Relaxed structures: Mo(110) on BaO(001) (rock salt structure)

The metal film is strained to fit the substrate, and the learned potential PET-MAD placed it. DFT then relaxed the substrate's upper half and the film's two nearest planes, with the rest of the film rigid.

The substrate's slab alone (12 Ba and 12 O atoms), relaxed in r2SCAN+rVV10:
24
Lattice="7.8033 0 0 0 7.8033 0 0 0 26.6535" pbc="T T F"
Ba 1.949 1.947 5.5
Ba 5.851 1.947 5.5
Ba 1.949 5.848 5.5
Ba 5.851 5.848 5.5
O 3.875 3.886 5.596
O 7.777 3.886 5.596
O 3.875 7.787 5.596
O 7.777 7.787 5.596
Ba 0 0 8.231
Ba 3.902 0 8.231
O 1.951 1.951 8.231
O 5.852 1.951 8.231
Ba 0 3.902 8.231
Ba 3.902 3.902 8.231
O 1.951 5.852 8.231
O 5.852 5.852 8.231
O 3.885 7.789 10.843
O 3.893 3.871 10.89
O 7.774 3.877 10.865
O 7.786 7.752 10.87
Ba 1.957 1.929 10.965
Ba 5.839 1.963 10.972
Ba 1.94 5.836 10.958
Ba 5.846 5.862 10.957

The substrate's slab alone (12 Ba and 12 O atoms), relaxed in r2SCAN+rVV10:
24
Lattice="7.8033 0 0 0 7.8033 0 0 0 26.6535" pbc="T T F"
Ba 1.949 1.947 5.5
Ba 5.851 1.947 5.5
Ba 1.949 5.848 5.5
Ba 5.851 5.848 5.5
O 3.875 3.886 5.596
O 7.777 3.886 5.596
O 3.875 7.787 5.596
O 7.777 7.787 5.596
Ba 0 0 8.231
Ba 3.902 0 8.231
O 1.951 1.951 8.231
O 5.852 1.951 8.231
Ba 0 3.902 8.231
Ba 3.902 3.902 8.231
O 1.951 5.852 8.231
O 5.852 5.852 8.231
O 0.023 0.006 10.861
O 3.924 0.006 10.861
O 0.023 3.908 10.861
O 3.924 3.908 10.861
Ba 1.948 1.951 10.954
Ba 5.849 1.951 10.954
Ba 1.948 5.853 10.954
Ba 5.849 5.853 10.954

The strained film alone (36 Mo atoms), relaxed in r2SCAN+rVV10:
36
Lattice="7.8033 0 0 0 7.8033 0 0 0 26.6535" pbc="T T F"
Mo 3.933 0.719 13.109
Mo 6.534 1.586 13.109
Mo 1.332 2.453 13.109
Mo 3.933 3.32 13.109
Mo 6.534 4.187 13.109
Mo 1.332 5.054 13.109
Mo 3.933 5.921 13.109
Mo 6.534 6.788 13.109
Mo 1.332 7.655 13.109
Mo 0.031 0.719 15.294
Mo 2.633 1.586 15.294
Mo 5.234 2.453 15.294
Mo 0.031 3.32 15.294
Mo 2.633 4.187 15.294
Mo 5.234 5.054 15.294
Mo 0.031 5.921 15.294
Mo 2.633 6.788 15.294
Mo 5.234 7.655 15.294
Mo 3.933 0.715 17.564
Mo 6.534 1.582 17.564
Mo 1.331 2.449 17.564
Mo 3.933 3.316 17.564
Mo 6.534 4.183 17.564
Mo 1.331 5.05 17.564
Mo 3.933 5.917 17.564
Mo 6.534 6.784 17.564
Mo 1.331 7.651 17.564
Mo 0.031 0.715 19.787
Mo 2.632 1.582 19.787
Mo 5.233 2.449 19.787
Mo 0.031 3.316 19.787
Mo 2.632 4.183 19.787
Mo 5.233 5.05 19.787
Mo 0.031 5.917 19.787
Mo 2.632 6.784 19.787
Mo 5.233 7.651 19.787
